Relaxed structures: I41md NbAs(101) on I-4 BPO4(100)

4 cells of NbAs(101) on 3 of BPO4(100), with [1-3-1] along [011]; the film is strained by +3.0% and −1.1% in the plane and −0.7% along its normal. The learned potential PET-MAD placed the film on the substrate, for up to three pairs of terminations. DFT then relaxed up to 6 Å on each side of the interface, with the rest of the substrate held and the rest of the film rigid, and the same atoms of each slab alone.

The strained slab of I41md NbAs(101) alone (32 As and 32 Nb atoms), relaxed in r2SCAN+rVV10:
64
Lattice="4.3084 6.6485 0 -8.6168 6.6485 0 0 0 25.6" pbc="T T F"
As 0.159 3.512 6.615
As -7.38 6.836 6.615
As -0.918 6.836 6.615
As -1.995 10.16 6.615
Nb -5.132 5.708 7.255
Nb 1.331 5.708 7.255
Nb -6.209 9.032 7.255
Nb 0.254 9.032 7.255
Nb -0.584 1.454 8.002
Nb -1.661 4.779 8.002
Nb -2.738 8.103 8.002
Nb -3.815 11.427 8.002
As -4.011 4.221 9.036
As 2.452 4.221 9.036
As -5.088 7.545 9.036
As 1.375 7.545 9.036
As -0.736 3.25 9.906
As -8.276 6.574 9.906
As -1.813 6.574 9.906
As -2.89 9.898 9.906
Nb -5.918 5.459 10.406
Nb 0.544 5.459 10.406
Nb -6.996 8.783 10.406
Nb -0.533 8.783 10.406
Nb -2.647 4.497 11.249
Nb -3.724 7.821 11.249
Nb 2.739 7.821 11.249
Nb -4.801 11.146 11.249
As -4.965 3.919 12.334
As 1.498 3.919 12.334
As -6.042 7.243 12.334
As 0.421 7.243 12.334
As -1.684 2.971 13.168
As -2.761 6.296 13.168
As 3.702 6.296 13.168
As -3.838 9.62 13.168
Nb 0.67 1.854 13.707
Nb -0.407 5.178 13.707
Nb -1.484 8.502 13.707
Nb -2.561 11.827 13.707
Nb -3.571 4.224 14.555
Nb -4.648 7.549 14.555
Nb 1.815 7.549 14.555
Nb -5.725 10.873 14.555
As 0.539 3.659 15.583
As -7 6.984 15.583
As -0.538 6.984 15.583
As -1.615 10.308 15.583
As -2.614 2.675 16.532
As -3.691 5.999 16.532
As 2.772 5.999 16.532
As -4.768 9.323 16.532
Nb -0.215 1.615 17.03
Nb -1.292 4.939 17.03
Nb -2.37 8.264 17.03
Nb -3.447 11.588 17.03
Nb -4.644 3.87 17.711
Nb 1.819 3.87 17.711
Nb -5.721 7.194 17.711
Nb 0.742 7.194 17.711
As -0.299 3.551 18.99
As -7.839 6.875 18.99
As -1.377 6.875 18.99
As -2.454 10.199 18.99

The interface (32 As, 27 B, 32 Nb, 108 O and 27 P atoms), relaxed in r2SCAN+rVV10:
226
Lattice="4.3084 6.6485 0 -8.6168 6.6485 0 0 0 48" pbc="T T F"
O -1.537 2.576 7.295
O -5.845 9.225 7.295
O -1.537 9.225 7.295
O -7.691 7.532 7.9
O -3.383 7.532 7.9
O 0.926 7.532 7.9
P -2.148 1.774 8.33
P -6.456 8.423 8.33
P -2.148 8.423 8.33
B 0.087 0.277 8.789
B -4.221 6.925 8.789
B 0.087 6.925 8.789
O -5.503 7.295 8.991
O -1.195 7.295 8.991
O 3.114 7.295 8.991
O -3.719 5.855 9.518
O 0.59 5.855 9.518
O -3.719 12.504 9.518
O -2.752 2.471 9.597
O 1.556 2.471 9.597
O -2.752 9.119 9.597
O -1.123 4.144 10.008
O -5.431 10.792 10.008
O -1.122 10.792 10.008
B -2.16 3.299 10.602
P -4.329 4.974 10.644
P -0.021 4.974 10.644
B -6.468 9.948 10.602
B -2.16 9.948 10.602
P -4.329 11.622 10.644
O -3.195 4.141 11.229
O 1.113 4.141 11.229
O -3.195 10.789 11.229
O -1.534 2.506 11.676
O -5.842 9.154 11.676
O -1.534 9.154 11.676
O -4.93 5.829 11.76
O -0.622 5.829 11.76
O 3.686 5.829 11.76
O -7.58 7.464 12.175
O -3.272 7.464 12.175
O 1.037 7.464 12.175
B 0 0 12.803
P -2.154 1.666 12.793
B -4.309 6.649 12.803
B -0.001 6.649 12.803
P -6.462 8.314 12.793
P -2.154 8.314 12.793
O -1.042 0.819 13.42
O -5.35 7.468 13.42
O -1.042 7.468 13.42
O -3.689 5.83 13.842
O 0.619 5.83 13.842
O -3.689 12.478 13.842
O -2.774 2.505 13.913
O 1.535 2.505 13.913
O -2.774 9.154 13.913
O -1.113 4.143 14.336
O -5.421 10.792 14.336
O -1.113 10.792 14.336
B -2.154 3.324 14.955
B 2.154 3.324 14.955
P -4.308 4.986 14.955
P 0 4.986 14.955
B -2.154 9.973 14.955
P -4.308 11.635 14.955
O -3.196 4.143 15.574
O 1.113 4.143 15.574
O -3.196 10.792 15.574
O -1.535 2.505 15.996
O -5.843 9.154 15.996
O -1.535 9.154 15.996
O -4.928 5.83 16.068
O -0.619 5.829 16.068
O 3.689 5.829 16.068
O -7.575 7.468 16.49
O -3.267 7.467 16.49
O 1.042 7.467 16.49
B 0 0 17.109
P -2.154 1.662 17.109
B -4.308 6.649 17.109
B 0 6.648 17.109
P -6.463 8.311 17.109
P -2.154 8.311 17.109
O -1.042 0.819 17.728
O -5.35 7.468 17.728
O -1.042 7.468 17.728
O -2.774 2.505 18.222
O 1.535 2.505 18.222
O -3.689 5.83 18.151
O 0.619 5.83 18.151
O -2.774 9.154 18.222
O -3.689 12.478 18.151
O -1.113 4.143 18.644
O -5.421 10.792 18.644
O -1.113 10.792 18.644
B -2.154 3.324 19.263
B 2.154 3.324 19.263
P -4.308 4.986 19.263
P 0 4.986 19.263
B -2.154 9.973 19.263
P -4.308 11.635 19.263
O -3.196 4.143 19.883
O 1.113 4.143 19.883
O -3.196 10.792 19.883
O -1.535 2.505 20.305
O -5.843 9.154 20.305
O -1.535 9.154 20.305
O -4.928 5.83 20.376
O -0.619 5.829 20.376
O 3.689 5.829 20.376
O -7.575 7.468 20.798
O -3.267 7.467 20.798
O 1.042 7.467 20.798
B 0.002 0.004 21.413
P -2.155 1.667 21.426
B -4.31 6.651 21.417
B -0.002 6.652 21.419
P -6.466 8.316 21.419
P -2.158 8.316 21.424
O -1.037 0.817 22.042
O -5.35 7.47 22.042
O -1.04 7.47 22.044
O -2.775 2.516 22.535
O 1.517 2.537 22.502
O -3.686 5.835 22.466
O 0.619 5.843 22.471
O -2.788 9.167 22.524
O -3.669 12.493 22.456
O -5.415 10.819 22.939
O -1.105 4.146 23.004
O -1.111 10.791 22.977
B -2.144 3.295 23.621
P -4.286 4.968 23.575
P 0.034 4.976 23.589
B -2.153 9.948 23.6
B -6.443 9.963 23.561
P -4.281 11.629 23.558
O -3.186 4.137 24.215
O 1.152 4.144 24.197
O -3.188 10.791 24.2
O -5.812 9.09 24.504
O -1.548 2.446 24.603
O -1.556 9.101 24.581
O -4.902 5.838 24.71
O -0.563 5.838 24.735
O 3.724 5.849 24.695
O -3.091 7.244 25.205
O -7.391 7.274 25.153
O 1.231 7.26 25.267
B -0.054 0.264 25.416
B -4.38 6.907 25.429
B -0.056 6.902 25.479
P -6.443 8.424 25.766
P -2.164 8.405 25.845
P -2.123 1.755 25.888
O -0.866 0.895 26.308
O -5.219 7.577 26.273
O -0.917 7.56 26.304
O 1.52 2.664 26.705
O -2.825 9.223 26.837
O -2.718 2.586 26.911
As 0.476 5.548 29.127
As -6.011 5.549 29.163
As -0.606 8.901 29.23
As -7.141 8.874 29.322
As -2.78 4.592 29.943
As -4.94 11.23 29.898
As -3.837 7.891 29.983
As 2.595 7.902 29.985
Nb -0.433 3.464 30.509
Nb -7.976 6.755 30.52
Nb -1.478 6.797 30.491
Nb -2.555 10.093 30.501
Nb -4.658 5.807 31.301
Nb 1.802 5.812 31.298
Nb -5.69 9.17 31.307
Nb 0.74 9.164 31.319
As 0.562 1.914 32.431
As -0.525 5.251 32.426
As -1.595 8.561 32.431
As -2.677 11.871 32.429
As -3.713 4.292 33.286
As 2.746 4.297 33.279
As -4.789 7.598 33.276
As 1.681 7.607 33.277
Nb -1.343 3.172 33.805
Nb -2.422 6.492 33.81
Nb 4.046 6.492 33.807
Nb -3.51 9.809 33.805
Nb -5.605 5.539 34.648
Nb 0.858 5.539 34.648
Nb -6.682 8.863 34.648
Nb -0.219 8.863 34.648
As -0.387 1.629 35.733
As -1.464 4.954 35.733
As -2.541 8.278 35.733
As -3.619 11.602 35.733
As -4.721 3.977 36.575
As 1.742 3.977 36.575
As -5.798 7.301 36.575
As 0.665 7.301 36.575
Nb -2.347 2.867 37.017
Nb -3.424 6.191 37.017
Nb 3.039 6.191 37.017
Nb -4.501 9.515 37.017
Nb 0.978 1.928 38.001
Nb -6.562 5.252 38.001
Nb -0.1 5.252 38.001
Nb -1.177 8.576 38.001
As -1.419 1.334 38.85
As -2.496 4.658 38.85
As -3.573 7.982 38.85
As -4.65 11.306 38.85
As 0.855 3.71 40.054
As -6.685 7.035 40.054
As -0.222 7.035 40.054
As -1.299 10.359 40.054
Nb -3.088 2.642 40.337
Nb -4.166 5.966 40.337
Nb 2.297 5.966 40.337
Nb -5.243 9.29 40.337
Nb -0.331 1.512 41.034
Nb -1.408 4.836 41.034
Nb -2.485 8.16 41.034
Nb -3.562 11.485 41.034

The strained slab of I41md NbAs(101) alone (32 As and 32 Nb atoms), relaxed in r2SCAN+rVV10:
64
Lattice="4.3084 6.6485 0 -8.6168 6.6485 0 0 0 25.6" pbc="T T F"
As -5.944 5.594 6.882
As 0.519 5.594 6.882
As -7.021 8.918 6.882
As -0.559 8.918 6.882
As -1.626 1.305 7.707
As -2.703 4.63 7.707
As -3.781 7.954 7.706
As -4.858 11.278 7.706
Nb -0.335 3.499 8.216
Nb -7.874 6.824 8.216
Nb -1.412 6.824 8.216
Nb -2.489 10.148 8.216
Nb -4.598 5.866 9.008
Nb 1.865 5.866 9.008
Nb -5.675 9.191 9.008
Nb 0.788 9.19 9.008
As 0.62 1.954 10.147
As -0.458 5.279 10.147
As -1.535 8.603 10.147
As -2.612 11.927 10.147
As -3.655 4.329 10.992
As -4.732 7.653 10.992
As 1.731 7.653 10.992
As -5.809 10.977 10.992
Nb -1.287 3.208 11.523
Nb -2.364 6.533 11.523
Nb 4.099 6.533 11.523
Nb -3.441 9.857 11.523
Nb -5.54 5.583 12.364
Nb 0.922 5.583 12.364
Nb -6.617 8.908 12.364
Nb -0.155 8.907 12.364
As -0.323 1.674 13.449
As -1.4 4.998 13.449
As -2.477 8.322 13.449
As -3.554 11.646 13.449
As -4.656 4.022 14.291
As 1.806 4.022 14.291
As -5.733 7.346 14.291
As 0.729 7.346 14.291
Nb -2.282 2.911 14.733
Nb -3.359 6.236 14.733
Nb 3.104 6.236 14.733
Nb -4.436 9.56 14.733
Nb 1.042 1.972 15.717
Nb -6.498 5.297 15.717
Nb -0.035 5.296 15.717
Nb -1.112 8.621 15.717
As -1.355 1.378 16.566
As -2.432 4.702 16.566
As -3.509 8.027 16.566
As -4.586 11.351 16.566
As 0.92 3.755 17.77
As -6.62 7.079 17.77
As -0.157 7.079 17.77
As -1.235 10.403 17.77
Nb -3.024 2.686 18.053
Nb -4.101 6.011 18.053
Nb 2.362 6.011 18.053
Nb -5.178 9.335 18.053
Nb -0.267 1.556 18.75
Nb -1.344 4.881 18.75
Nb -2.421 8.205 18.75
Nb -3.498 11.529 18.75
